Relaxed structures: MgCu2ZrC2

The amount of N in MgCu2ZrC2 was varied, by putting it in place of one C atom in cells of 24 and 12 atoms. In each cell the atoms and the lattice relaxed.

MgCu2ZrC2 (P4/mmm), relaxed in LDA (CP2K):
{"group": "P4/mmm", "cell": {"a": 4.573, "c": 3.693}, "sites": [["C", "2e", 0, 0.5, 0.5], ["Cu", "2f", 0, 0.5, 0], ["Mg", "1d", 0.5, 0.5, 0.5], ["Zr", "1b", 0, 0, 0.5]]}

N substituting for C in MgCu2ZrC2 (P4/mmm), 12.5% N, relaxed in LDA (CP2K):
{"group": "Immm", "cell": {"a": 7.403, "b": 9.073, "c": 9.132}, "sites": [["C", "2b", 0, 0.5, 0.5], ["C", "2c", 0, 0, 0.5], ["C", "2d", 0, 0.5, 0], ["C", "8l", 0, 0.2476, 0.2486], ["Cu", "4e", 0.2483, 0.5, 0.5], ["Cu", "4f", 0.2494, 0.5, 0], ["Cu", "8k", 0.25, 0.25, 0.25], ["Mg", "4i", 0, 0, 0.2465], ["Mg", "4j", 0, 0.5, 0.2503], ["N", "2a", 0, 0, 0], ["Zr", "4g", 0, 0.2467, 0], ["Zr", "4h", 0, 0.2497, 0.5]]}

N substituting for C in MgCu2ZrC2 (P4/mmm), 25% N, relaxed in LDA (CP2K):
12
Lattice="4.5016 0 3.7092 0 4.5569 3.7092 0 -4.5569 3.7092" pbc="T T T"
C 0 -2.278 1.855
Zr 0.03 0 1.855
N 2.251 0 1.855
C 0 2.278 1.855
Cu 0 -2.278 3.709
Cu 2.251 0 3.728
Cu 0 2.278 3.709
Mg 2.251 -2.31 5.564
C 2.251 0 5.564
Mg 2.251 2.31 5.564
Cu 2.251 0 7.4
Zr 4.472 0 9.273
